Relaxed structures from a DFT study of an O vacancy near the interface of SiO2 on the polar faces of GaN

They can include metastable forms and reference structures, such as a clean host or a free molecule. Learned potentials proposed many of the starting structures, and made any amorphous part.

A periodic cell (Ga158H12N150O145Si66, charge +1, net moment 1 μB), relaxed in HSE06:
531
Lattice="11.0371 11.4701 0 -11.9201 11.4701 0 0.483 -0.349 25.1699" pbc="T T T"
N -9.2 8.855 0.443
N -3.01 7.192 0.537
N 2.328 8.887 0.483
N 3.278 5.824 0.632
N -6.923 11.134 0.587
N -3.405 18.651 0.586
N -2.077 4.225 0.73
N 0.159 6.524 0.709
N -6.082 8.027 0.68
N -2.548 15.633 0.712
N -5.672 16.352 0.737
N 2.774 17.222 0.745
N -0.327 17.952 0.737
N 0.995 3.49 0.79
N 5.481 8.054 0.783
N -0.754 9.584 0.823
N -3.774 10.347 0.827
N 7.578 10.351 0.823
N 4.543 11.147 0.77
N -10.116 11.942 0.783
N 1.472 11.978 0.843
N 9.761 12.646 0.81
N 5.823 16.391 0.77
N -1.263 21.046 0.82
N -1.602 12.648 0.899
N -4.734 13.388 0.879
N 6.717 13.411 0.885
N -7.831 14.199 0.921
N 0.559 14.954 0.872
N 3.645 14.217 0.986
Ga -7.426 9.363 1.214
Ga 2.768 4.04 1.344
Ga -3.452 5.466 1.328
Ga 1.902 7.104 1.276
Ga -1.218 7.756 1.252
Ga -4.275 8.541 1.299
Ga 4.061 9.356 1.328
Ga -10.488 10.103 1.295
Ga 1.031 10.127 1.327
Ga -8.272 12.368 1.303
Ga -3.903 16.876 1.287
Ga 1.43 18.545 1.285
Ga -1.64 19.205 1.323
Ga 0.481 1.715 1.417
Ga -2.541 2.467 1.427
Ga -0.331 4.787 1.359
Ga 5.022 6.21 1.386
Ga 7.243 8.525 1.448
Ga 9.367 10.89 1.446
Ga -5.182 11.576 1.367
Ga -2.949 13.88 1.433
Ga -0.813 16.212 1.381
Ga 4.547 17.705 1.391
Ga -2.042 10.884 1.479
Ga 6.261 11.63 1.463
Ga 3.245 12.402 1.468
Ga 0.111 13.185 1.504
Ga -6.058 14.646 1.509
Ga 5.413 14.694 1.522
Ga 2.301 15.494 1.468
N -1.228 7.788 3.241
N -7.405 9.328 3.209
N 0.541 1.694 3.347
N 2.757 4.004 3.296
N -0.333 4.747 3.307
N -3.426 5.507 3.289
N -6.502 6.271 3.323
N 4.989 6.266 3.316
N 1.905 7.063 3.251
N -4.299 8.541 3.266
N 4.094 9.321 3.288
N 1.022 10.092 3.287
N -5.188 11.595 3.325
N -8.277 12.372 3.287
N -0.786 16.202 3.335
N -3.868 16.967 3.269
N 1.445 18.528 3.261
N -1.669 19.253 3.282
N 0.556 21.552 3.257
N 7.204 8.543 3.351
N -2.075 10.849 3.405
N 9.385 10.854 3.37
N 6.303 11.612 3.391
N 3.221 12.385 3.405
N 0.13 13.156 3.424
N -2.98 13.906 3.382
N 8.492 13.927 3.37
N -6.065 14.664 3.418
N 5.411 14.682 3.437
N 2.312 15.464 3.393
Ga 3.211 5.776 3.941
Ga 0.12 6.541 3.905
Ga -2.977 7.282 3.941
Ga -6.073 8.068 3.921
Ga -9.148 8.834 3.925
Ga -0.745 9.554 3.944
Ga -6.961 11.096 3.934
Ga -10.042 11.866 3.926
Ga -0.321 17.994 3.93
Ga -1.195 21.032 3.942
Ga 0.996 3.483 3.952
Ga -2.1 4.255 3.965
Ga -5.174 5.015 3.997
Ga 5.411 8.046 3.969
Ga 2.334 8.828 3.958
Ga -3.859 10.319 3.957
Ga 7.63 10.335 4.013
Ga 4.533 11.096 4.009
Ga 1.447 11.862 4.003
Ga -1.645 12.64 4.023
Ga 9.824 12.651 4
Ga -4.744 13.369 3.998
Ga 6.736 13.404 4.029
Ga -7.86 14.161 3.96
Ga 3.633 14.182 4.041
Ga 0.545 14.951 4.013
Ga -2.554 15.704 3.972
Ga -5.612 16.462 3.985
Ga 2.766 17.259 3.965
Ga -3.404 18.717 3.98
N 0.993 3.465 5.888
N -2.109 4.249 5.908
N -5.181 5.011 5.937
N 3.224 5.765 5.883
N 0.124 6.529 5.871
N -2.978 7.286 5.899
N -6.062 8.059 5.891
N 5.422 8.05 5.922
N -9.141 8.838 5.884
N 2.342 8.835 5.908
N -0.737 9.563 5.895
N -3.854 10.327 5.913
N 7.63 10.331 5.949
N -6.949 11.099 5.899
N -10.043 11.861 5.882
N 1.443 11.857 5.943
N 9.833 12.637 5.944
N -4.757 13.388 5.931
N -7.856 14.17 5.915
N 0.548 14.936 5.939
N -2.557 15.714 5.918
N -5.623 16.472 5.925
N 2.78 17.242 5.905
N -0.32 17.995 5.892
N -3.418 18.744 5.925
N -1.187 21.037 5.89
N 4.539 11.097 5.956
N -1.642 12.635 5.967
N 6.725 13.399 5.955
N 3.631 14.177 5.978
Ga 0.585 1.68 6.544
Ga 2.741 3.995 6.538
Ga -0.33 4.735 6.517
Ga 1.902 7.039 6.506
Ga -1.213 7.797 6.535
Ga -2.075 10.821 6.54
Ga -8.285 12.37 6.528
Ga -2.992 13.92 6.535
Ga 8.495 13.93 6.537
Ga -6.076 14.684 6.542
Ga -0.782 16.203 6.542
Ga 1.46 18.518 6.511
Ga -1.651 19.268 6.546
Ga -3.428 5.517 6.59
Ga 4.977 6.266 6.579
Ga 7.186 8.547 6.589
Ga -4.299 8.553 6.566
Ga -7.376 9.321 6.561
Ga 4.104 9.314 6.593
Ga 1.003 10.085 6.588
Ga 9.412 10.829 6.553
Ga -5.178 11.601 6.552
Ga 6.309 11.612 6.587
Ga 3.2 12.374 6.577
Ga 0.14 13.149 6.579
Ga 5.411 14.701 6.577
Ga 2.298 15.476 6.573
Ga -3.875 16.972 6.603
Ga 4.536 17.753 6.579
Ga 0.564 21.563 6.56
N 1.926 7.044 8.43
N 1.483 18.518 8.434
N 0.601 1.67 8.499
N 2.712 4.009 8.477
N -0.339 4.714 8.459
N 4.984 6.269 8.536
N -1.219 7.798 8.486
N -4.287 8.556 8.528
N 7.195 8.556 8.544
N -7.357 9.317 8.536
N -2.05 10.808 8.487
N 9.433 10.813 8.494
N -5.164 11.608 8.507
N 6.32 11.612 8.534
N -8.286 12.372 8.48
N 3.196 12.375 8.522
N 0.158 13.14 8.53
N -3.006 13.922 8.459
N 8.478 13.925 8.46
N -6.084 14.697 8.488
N 5.399 14.702 8.517
N 2.27 15.484 8.509
N -0.786 16.185 8.48
N 4.543 17.745 8.538
N -1.66 19.271 8.494
N 0.569 21.565 8.535
N -3.45 5.51 8.551
N 4.123 9.315 8.559
N 1.01 10.091 8.557
N -3.895 16.975 8.559
Ga 0.154 6.519 8.994
Ga -1.66 12.64 9.011
Ga 9.826 12.646 9.009
Ga -7.877 14.196 9.045
Ga -0.285 17.991 9.003
Ga -2.108 4.223 9.122
Ga 2.327 8.793 9.145
Ga -6.94 11.135 9.108
Ga 4.542 11.134 9.133
Ga -4.763 13.416 9.119
Ga 6.722 13.422 9.136
Ga 3.603 14.203 9.075
Ga -2.553 15.687 9.13
Ga 1.887 20.27 9.133
Ga 0.971 3.458 9.173
Ga 3.208 5.768 9.172
Ga -2.971 7.285 9.192
Ga -6.023 8.028 9.203
Ga 5.457 8.022 9.209
Ga -0.738 9.542 9.206
Ga -3.812 10.341 9.155
Ga 7.673 10.342 9.169
Ga -10.018 11.868 9.212
Ga 1.459 11.866 9.235
Ga 0.528 14.93 9.197
Ga -5.662 16.449 9.241
Ga 5.82 16.46 9.247
Ga 2.769 17.246 9.185
Ga -3.41 18.749 9.202
Ga -1.172 21.015 9.207
N 0.219 6.519 10.858
N -1.691 12.652 10.885
N 9.792 12.655 10.881
N -7.935 14.227 10.927
N -0.22 17.99 10.866
N 3.543 14.231 10.958
N -2.125 4.207 11.058
N 3.223 5.763 11.094
N 2.371 8.8 11.089
N -3.741 10.369 11.099
N 7.744 10.369 11.111
N -6.947 11.152 11.089
N 4.533 11.15 11.113
N -4.798 13.426 11.066
N 6.683 13.428 11.079
N -2.566 15.674 11.064
N 2.784 17.236 11.107
N 1.93 20.272 11.079
N 0.894 3.427 11.191
N -2.971 7.271 11.166
N -5.998 8.053 11.224
N 5.482 8.052 11.221
N -0.691 9.485 11.244
N 0.452 14.898 11.215
N -3.411 18.734 11.175
N -1.128 20.956 11.244
N -9.992 11.875 11.267
N 1.485 11.876 11.284
N -5.707 16.424 11.254
N 5.773 16.429 11.257
Ga -7.353 9.343 11.459
Ga 4.126 9.34 11.47
Ga -0.377 4.841 11.594
Ga -0.82 16.314 11.602
Ga 0.435 1.572 11.692
Ga -1.133 7.594 11.66
Ga -1.944 10.907 11.665
Ga 9.542 10.91 11.666
Ga -5.124 11.629 11.682
Ga 6.359 11.631 11.695
Ga -8.175 12.517 11.717
Ga 3.303 12.517 11.734
Ga -0.013 13.04 11.702
Ga -3.001 13.884 11.655
Ga 8.482 13.886 11.654
Ga -6.206 14.585 11.71
Ga 5.278 14.591 11.728
Ga -1.573 19.064 11.667
Ga 2.712 3.993 11.771
Ga -3.459 5.452 11.766
Ga 1.89 6.998 11.775
Ga 2.27 15.471 11.799
Ga -3.902 16.914 11.774
Ga 1.451 18.473 11.779
Ga -4.208 8.623 11.873
Ga 7.272 8.617 11.873
Ga 1.092 10.033 11.917
Ga 0.657 21.504 11.915
Ga 4.908 6.27 11.955
Ga 4.468 17.739 11.97
O -0.85 6.033 13.048
O -1.295 17.521 13.049
O -0.95 11.81 13.165
O 10.541 11.817 13.163
O -7.048 13.512 13.185
O 4.451 13.532 13.211
H 2.724 3.909 13.299
H 1.669 6.941 13.288
H 2.276 15.411 13.33
H 1.235 18.413 13.294
O -5.26 11.319 13.424
O 6.222 11.31 13.434
O -2.959 13.474 13.419
O 8.518 13.464 13.415
O -3.293 5.318 13.555
O -3.72 16.746 13.562
O 7.421 8.941 13.661
O -4.056 8.958 13.66
O -9.979 9.752 13.654
O 1.482 9.767 13.659
O 4.777 6.43 13.776
O 4.338 17.84 13.797
Si -1.873 5.579 14.24
Si -2.078 12.41 14.237
Si 9.401 12.403 14.233
Si -2.302 17.037 14.243
Si -4.387 10.373 14.38
Si 7.1 10.358 14.379
O -2.963 11.134 14.724
O 8.529 11.114 14.708
Si -6.973 13.879 14.791
Si 4.534 13.888 14.818
Si -9.081 9.477 14.947
Si 2.384 9.501 14.949
O 3.588 10.602 14.928
O -5.882 15.097 14.864
O 5.642 15.088 14.904
O -1.353 4.249 14.971
O 3.103 8.057 14.974
O -7.904 10.603 14.952
O -1.725 15.721 14.953
O 2.705 19.516 14.954
Si 3.909 6.666 15.117
Si 3.499 18.124 15.149
O 2.814 5.46 15.265
O -1.842 6.826 15.273
O -8.425 14.358 15.31
O -2.308 18.275 15.283
O -1.312 13.152 15.449
O 3.089 14.37 15.351
O 2.402 16.931 15.387
O -0.897 1.676 15.458
O 0.972 3.491 15.642
O -5.348 10.246 15.69
O 6.143 10.235 15.693
O 4.997 12.646 15.729
O -6.5 12.655 15.72
O 0.567 14.958 15.746
Si -0.588 3.2 15.924
Si 2.482 4.009 15.887
Si 4.769 11.055 15.944
Si -1.005 14.669 15.939
Si -6.721 11.064 15.961
Si 2.081 15.466 15.985
O -4.572 17.296 16.025
O -4.07 5.816 16.053
Si -5.155 15.766 16.151
Si 6.363 15.764 16.19
O 1.536 9.669 16.301
O 1.1 21.063 16.299
Si -3.418 18.387 16.437
O 4.762 6.741 16.536
O -6.657 6.771 16.55
Si -2.927 6.927 16.452
O -3.261 8.499 16.691
O 8.174 8.493 16.665
O 7.481 14.744 16.74
O -4.015 14.755 16.672
O -1.417 21.268 16.829
O -0.981 9.902 16.852
O -6.296 15.88 17.299
O 5.213 15.902 17.324
O -1.103 3.336 17.471
O 2.608 4.125 17.468
Si 9.031 9.613 17.477
Si -2.447 9.651 17.501
Si 0.496 9.658 17.504
O -7.208 10.783 17.477
O 4.272 10.759 17.456
O -1.579 14.804 17.465
Si 0.051 21.005 17.492
O 2.236 15.519 17.575
O -3.402 10.941 17.691
O 8.15 10.956 17.67
Si 5.256 5.896 17.85
O -2.317 6.447 17.871
Si 4.87 17.396 17.867
O -2.829 17.906 17.863
Si -3.112 14.651 18.02
Si -2.623 3.19 18.067
O 0.124 19.557 18.24
O 0.571 8.232 18.293
O 0.886 10.867 18.531
O -10.626 10.718 18.555
O -4.831 6.414 18.697
O 6.582 6.396 18.692
O -3.36 13.269 18.792
O 8.177 13.27 18.843
Si 2.712 4.856 18.88
O 4.051 5.773 18.915
O 3.668 17.274 18.935
O -2.045 9.242 19.023
O 9.397 9.164 18.997
Si -7.049 11.28 19.006
Si 4.471 11.296 18.962
Si -3.927 11.776 18.99
Si 7.602 11.769 18.973
Si 2.374 16.294 18.966
O -3.071 4.352 19.118
Si -3.295 5.962 19.07
O 6.01 11.739 19.111
O -3.589 15.792 19.074
Si -3.806 17.396 19.052
O 1.437 5.818 19.15
O -5.514 11.743 19.175
O -7.97 12.601 19.226
O 3.588 12.637 19.18
O 1.073 17.218 19.246
Si 1.018 7.324 19.558
Si 0.582 18.727 19.558
O 2.807 3.624 19.897
O -7.454 10.045 20.003
O 4.049 10.103 20.01
O 2.579 15.103 20.032
Si -10.753 11.277 20.072
Si 0.775 11.347 20.08
O 2.347 8.004 20.194
Si -8.847 13.544 20.218
O 1.831 19.511 20.208
O 1.605 1.354 20.252
O 8.146 11.034 20.319
O -3.318 11.102 20.338
Si 2.823 13.534 20.296
Si 9.416 10.047 20.357
Si -2.019 10.152 20.369
O 1.344 12.835 20.386
O -2.826 6.641 20.451
O 10.686 11.024 20.549
O -0.767 11.168 20.516
O -3.315 18.019 20.453
O -0.203 7.208 20.635
O -0.68 18.593 20.589
Si -8.606 9.358 20.928
Si 2.89 9.356 20.875
O 1.651 10.369 21.015
O -9.792 10.447 21.06
Si -1.669 7.414 21.289
Si -2.131 18.768 21.258
O -1.987 8.993 21.481
O -2.503 20.34 21.457
O 3.81 13.525 21.587
O -7.993 13.675 21.58
O -8.245 8.892 22.448
O 3.34 8.963 22.409
O -6.704 11.519 22.422
O 5.352 11.545 22.605
O -1.752 6.799 22.8
Si -7.263 12.96 22.804
Si 4.665 12.985 22.832
O -2.148 18.133 22.783
O 5.116 4.791 23.375
O 2.517 5.381 23.422
O -5.784 8.95 23.388
O 1.202 7.785 23.529
O 5.815 13.88 23.547
O 0.697 19.063 23.514
O 0.784 0.903 23.646
O -1.789 2.463 23.564
O -0.264 4.659 23.612
O -4.581 6.516 23.636
O 8.654 11.235 23.594
O -2.123 13.647 23.636
O -6.103 13.77 23.611
O -3.561 15.818 23.63
O 4.462 15.939 23.554
O -0.853 16.009 23.583
O 1.882 16.466 23.601
O 7.237 6.837 23.667
O -2.974 4.811 23.771
O 4.566 7.207 23.788
Si 2.405 8.8 23.789
O 6.555 9.302 23.82
O 1.752 10.287 23.833
O -1.573 10.595 23.838
Ga -5.892 10.69 23.777
O -4.13 11.136 23.758
O -8.516 12.612 23.841
O 0.722 12.691 23.756
O 3.795 18.386 23.824
Si 1.859 20.122 23.77
Ga 0.881 6.027 23.917
Si -2.948 6.859 23.92
O -3.191 8.506 23.878
O -9.868 10.128 23.856
Ga 4.861 10.468 23.95
O 3.395 12.502 23.889
Ga 0.321 17.327 23.944
Si 3.956 5.644 24.009
O 9.087 8.694 23.999
Ga 10.043 12.386 24.016
Ga -5.316 15.45 23.953
Ga 6.207 15.69 23.987
Si -3.106 18.568 24.004
Si -1.601 3.944 24.098
Si -5.77 7.564 24.084
Ga -1.034 12.307 24.096
Si -2.131 15.186 24.059
Si 3.317 16.854 24.124
Si 6.023 7.736 24.223
Si 8.102 9.918 24.247
Si -3.043 10.066 24.214
Si -9.798 11.699 24.188
Si 1.954 11.826 24.256
H 1.451 3.121 24.939
H -0.329 9.346 24.977
H -4.249 12.999 25.026
H 7.121 13.089 25.032
H 1.05 14.561 25.02
H -0.807 20.698 24.97
H -7.206 13.858 25.079
H 4.16 13.873 25.142
